Relaxed structures: Fm-3m Pb(110) on F-43m CuBr(110)

4 cells of Pb(110) on 3 of CuBr(110), with [1-10] along [1-1-2]; the film is strained by −1.9% and −1.9% in the plane and +2.8% along its normal. The learned potential PET-MAD placed the film on the substrate, for up to three pairs of terminations. DFT then relaxed up to 6 Å on each side of the interface, with the rest of the substrate held and the rest of the film rigid, and the same atoms of each slab alone.

The interface (Br36Cu36Pb28), relaxed in r2SCAN+rVV10:
100
Lattice="3.9765 5.6236 0 -7.953 5.6236 0 0 0 50.4" pbc="T T F"
Br -3.954 3.847 7.64
Br 0.022 3.847 7.64
Br -3.954 9.471 7.64
Cu -1.964 3.304 8.905
Cu 2.013 3.304 8.905
Cu -1.964 8.927 8.905
Cu -3.959 5.019 9.684
Cu 0.018 5.019 9.684
Cu -3.959 10.642 9.684
Br -5.949 6.626 9.785
Br -1.973 6.626 9.785
Br 2.004 6.626 9.785
Cu -1.984 2.685 11.465
Cu -5.96 8.309 11.465
Cu -1.983 8.309 11.465
Br -3.971 4.041 11.888
Br 0.005 4.041 11.888
Br -3.971 9.665 11.888
Cu 0 0 13.718
Br -1.988 1.406 13.718
Cu -3.977 5.624 13.718
Cu 0 5.624 13.718
Br -5.965 7.029 13.718
Br -1.988 7.029 13.718
Cu -1.988 2.812 15.707
Cu 1.988 2.812 15.707
Br -3.976 4.218 15.707
Br 0 4.218 15.707
Cu -1.988 8.435 15.707
Br -3.977 9.841 15.707
Cu 0 0 17.695
Br -1.988 1.406 17.695
Cu -3.977 5.624 17.695
Cu 0 5.624 17.695
Br -5.965 7.029 17.695
Br -1.988 7.029 17.695
Cu -1.988 2.812 19.683
Cu 1.988 2.812 19.683
Br -3.976 4.218 19.683
Br 0 4.218 19.683
Cu -1.988 8.435 19.683
Br -3.977 9.841 19.683
Cu 0 0 21.672
Br -1.988 1.406 21.672
Cu -3.977 5.624 21.672
Cu 0 5.624 21.672
Br -5.965 7.029 21.672
Br -1.988 7.029 21.672
Cu -1.988 2.812 23.66
Cu 1.988 2.812 23.66
Br -3.976 4.218 23.66
Br 0 4.218 23.66
Cu -1.988 8.435 23.66
Br -3.977 9.841 23.66
Br 2.076 6.841 25.485
Br -2.092 6.929 25.534
Br -5.98 7.003 25.624
Cu -4.103 5.473 25.732
Cu -3.83 11.027 25.807
Cu -0.017 5.733 25.976
Cu -2.777 2.323 27.378
Br -0.161 3.907 27.544
Cu 2.01 2.85 27.599
Cu -1.428 8 27.57
Br -4.027 4.291 27.788
Br -3.908 9.722 27.787
Cu -0.027 6.049 28.56
Br -2.102 6.787 29.524
Br -5.898 6.95 29.514
Br 1.925 7.023 29.55
Cu -0.006 0.016 29.743
Cu -6.47 5.389 31.678
Pb 2.842 4.898 32.14
Pb -1.91 8.423 32.118
Pb 0.748 2.382 32.295
Pb -3.812 5.556 32.291
Pb -2.594 2.44 33.067
Pb -0.616 5.327 33.113
Pb -4.448 8.199 34.45
Pb -6.479 5.405 34.495
Pb 1.979 5.626 35.434
Pb -0.027 2.889 35.477
Pb -3.116 4.937 35.511
Pb -1.097 7.734 35.575
Pb -2.464 2.44 37.828
Pb -6.441 5.252 37.828
Pb -0.476 5.252 37.828
Pb -4.452 8.063 37.828
Pb 0.52 2.444 39.6
Pb -3.456 5.256 39.6
Pb 2.508 5.256 39.6
Pb -1.468 8.068 39.6
Pb -2.464 2.439 41.456
Pb -6.441 5.251 41.456
Pb -0.476 5.251 41.456
Pb -4.452 8.063 41.456
Pb 0.517 2.441 43.008
Pb -3.459 5.252 43.008
Pb 2.506 5.252 43.008
Pb -1.471 8.064 43.008

The strained slab of Fm-3m Pb(110) alone (Pb28), relaxed in r2SCAN+rVV10:
28
Lattice="3.9765 5.6236 0 -7.953 5.6236 0 0 0 24" pbc="T T F"
Pb 0.46 2.568 6.571
Pb -3.517 5.38 6.571
Pb 2.448 5.38 6.571
Pb -1.529 8.191 6.571
Pb -2.521 2.57 8.101
Pb -6.497 5.382 8.101
Pb -0.532 5.382 8.101
Pb -4.509 8.194 8.101
Pb 0.46 2.57 9.902
Pb -3.516 5.381 9.902
Pb 2.448 5.381 9.902
Pb -1.528 8.193 9.902
Pb -2.524 2.566 12.012
Pb -6.501 5.378 12.012
Pb -0.536 5.378 12.012
Pb -4.512 8.19 12.012
Pb 0.46 2.571 13.784
Pb -3.516 5.383 13.784
Pb 2.449 5.383 13.784
Pb -1.528 8.194 13.784
Pb -2.524 2.566 15.64
Pb -6.5 5.378 15.64
Pb -0.536 5.378 15.64
Pb -4.512 8.189 15.64
Pb 0.458 2.567 17.192
Pb -3.519 5.379 17.192
Pb 2.446 5.379 17.192
Pb -1.531 8.191 17.192
